Relaxed structures: I4/mmm In(001) on P-421c Pd4S(001)

5 cells of In(001) on 2 of Pd4S(001), with [2-10] along [110]; the film is strained by −1.8% and −1.8% in the plane and +4.1% along its normal. The learned potential PET-MAD placed the film on the substrate, for up to three pairs of terminations. DFT then relaxed up to 6 Å on each side of the interface, with the rest of the substrate held and the rest of the film rigid, and the same atoms of each slab alone.

The strained slab of I4/mmm In(001) alone (In25), relaxed in r2SCAN+rVV10:
25
Lattice="5.1356 5.1356 0 -5.1356 5.1356 0 0 0 23.04" pbc="T T F"
In -0.457 0.517 6.419
In -1.484 3.599 6.419
In 1.597 4.626 6.419
In -2.511 6.68 6.419
In 0.57 7.707 6.419
In 0.571 2.57 8.925
In -3.538 4.625 8.925
In -0.457 5.652 8.925
In 2.625 6.679 8.925
In -1.484 8.733 8.925
In -0.455 0.518 11.519
In -1.483 3.6 11.519
In 1.599 4.627 11.519
In -2.51 6.681 11.519
In 0.572 7.708 11.519
In 0.564 2.57 13.93
In -3.545 4.624 13.93
In -0.463 5.652 13.93
In 2.618 6.679 13.93
In -1.491 8.733 13.93
In -0.461 0.516 16.351
In -1.488 3.597 16.351
In 1.593 4.624 16.351
In -2.515 6.679 16.351
In 0.566 7.706 16.351

The interface (In25Pd40S10), relaxed in r2SCAN+rVV10:
75
Lattice="5.1356 5.1356 0 -5.1356 5.1356 0 0 0 38.4" pbc="T T F"
Pd 1.194 1.847 7.071
Pd -1.167 3.285 7.082
Pd 1.194 6.983 7.071
Pd -1.167 8.421 7.082
S -5.121 5.135 7.69
S 0.015 5.135 7.69
Pd -3.365 3.993 8.621
Pd 1.771 3.993 8.621
Pd -1.754 6.26 8.609
Pd 3.381 6.26 8.609
Pd 0.793 1.371 9.714
Pd -0.778 3.753 9.725
Pd 0.793 6.507 9.714
Pd -0.778 8.888 9.725
S -2.567 2.567 10.588
S -2.567 7.703 10.588
Pd -3.752 4.374 11.458
Pd 1.383 4.374 11.458
Pd -1.373 5.902 11.455
Pd 3.763 5.902 11.455
Pd 1.192 1.81 12.488
Pd -1.192 3.325 12.488
Pd 1.192 6.946 12.488
Pd -1.192 8.461 12.488
S 0 0 13.37
S 0 5.136 13.37
Pd -3.325 3.944 14.252
Pd 1.81 3.944 14.252
Pd -1.811 6.328 14.252
Pd 3.325 6.328 14.252
Pd 0.757 1.367 15.269
Pd 0.736 6.448 15.31
Pd -0.751 8.864 15.309
Pd -0.775 3.757 15.405
S 2.478 2.695 16.148
S 2.529 7.65 16.11
Pd -3.762 4.327 17.029
Pd 3.695 5.883 17.01
Pd -1.478 5.997 17.017
Pd 1.323 4.398 17.241
Pd 0.965 1.909 17.979
Pd 1.071 6.968 18.123
Pd -1.259 8.473 18.182
Pd -1.44 3.176 18.346
S -5.023 5.099 18.846
S -0.3 5.186 18.833
Pd -2.672 5.357 19.533
Pd 3.04 5.722 19.796
Pd 2.113 3.037 20.236
In 1.835 8.103 20.51
Pd -0.53 6.861 20.619
In -0.363 2.362 20.798
In 1.152 5.079 21.721
In -0.906 9.29 21.681
In -2.831 6.165 22.046
In 2.111 7.725 23.716
In -0.151 3.155 23.929
In -0.605 6.491 23.933
In -4.584 5.24 24.161
In 2.675 4.219 24.282
In 0.457 1.747 26.813
In -3.652 3.801 26.813
In -0.571 4.828 26.813
In 2.511 5.855 26.813
In -1.598 7.91 26.813
In -1.606 2.771 29.224
In 1.476 3.799 29.224
In 4.557 4.826 29.224
In -2.633 5.853 29.224
In 0.448 6.88 29.224
In 0.451 1.744 31.644
In -3.658 3.799 31.644
In -0.576 4.826 31.644
In 2.505 5.853 31.644
In -1.603 7.907 31.644

The interface (In25Pd40S10), relaxed in r2SCAN+rVV10:
75
Lattice="5.1356 5.1356 0 -5.1356 5.1356 0 0 0 38.4" pbc="T T F"
Pd -3.709 4.351 6.961
Pd 1.426 4.351 6.961
Pd -1.427 5.913 6.963
Pd 3.708 5.913 6.963
Pd 1.223 1.835 7.818
Pd -1.226 3.294 7.817
Pd 1.223 6.971 7.818
Pd -1.226 8.429 7.817
S 0 5.132 8.598
S 0 10.268 8.598
Pd -3.314 3.913 9.62
Pd 1.822 3.913 9.62
Pd -1.819 6.353 9.62
Pd 3.316 6.353 9.62
Pd 0.754 1.359 10.629
Pd -0.753 3.774 10.632
Pd 0.754 6.495 10.629
Pd -0.753 8.91 10.632
S -2.567 2.567 11.505
S -2.567 7.702 11.505
Pd -3.76 4.378 12.376
Pd 1.376 4.378 12.376
Pd -1.376 5.893 12.376
Pd 3.76 5.893 12.376
Pd 1.192 1.81 13.412
Pd -1.192 3.325 13.412
Pd 1.192 6.946 13.412
Pd -1.192 8.461 13.412
S 0 0 14.294
S 0 5.136 14.294
Pd -3.305 3.928 15.11
Pd 3.303 6.314 15.111
Pd 1.801 3.949 15.176
Pd -1.804 6.328 15.181
Pd 0.722 1.397 16.19
Pd 0.753 6.409 16.293
Pd -0.669 8.89 16.308
Pd -0.736 3.872 16.374
S -2.555 2.561 16.894
S 2.552 2.616 16.917
Pd -3.425 4.448 17.909
Pd 3.757 5.937 17.896
Pd 1.459 4.137 18.217
Pd -1.388 6.338 18.194
Pd 1.416 6.959 19.018
Pd -1.096 3.168 19.207
Pd -0.672 8.757 19.266
S 0.45 0.648 19.355
S -0.089 5.206 19.691
Pd 2.067 2.281 20.271
In 2.723 5.084 20.561
In -3.207 3.812 20.732
In -0.615 7.249 21.488
In -0.151 3.005 21.725
In -3.13 5.979 22.68
In 2.07 6.021 23.198
In 0.797 8.636 24.001
In -0.664 4.899 24.12
In 2.823 3.27 24.242
In -0.43 1.635 24.424
In -2.454 2.877 26.816
In 0.627 3.904 26.816
In 3.708 4.931 26.816
In -3.482 5.958 26.816
In -0.4 6.985 26.816
In -0.408 1.847 29.227
In 2.673 2.874 29.227
In -1.435 4.929 29.227
In 1.646 5.956 29.227
In 0.619 9.037 29.227
In -2.46 2.874 31.647
In 0.621 3.901 31.647
In 3.703 4.929 31.647
In -3.487 5.956 31.647
In -0.406 6.983 31.647
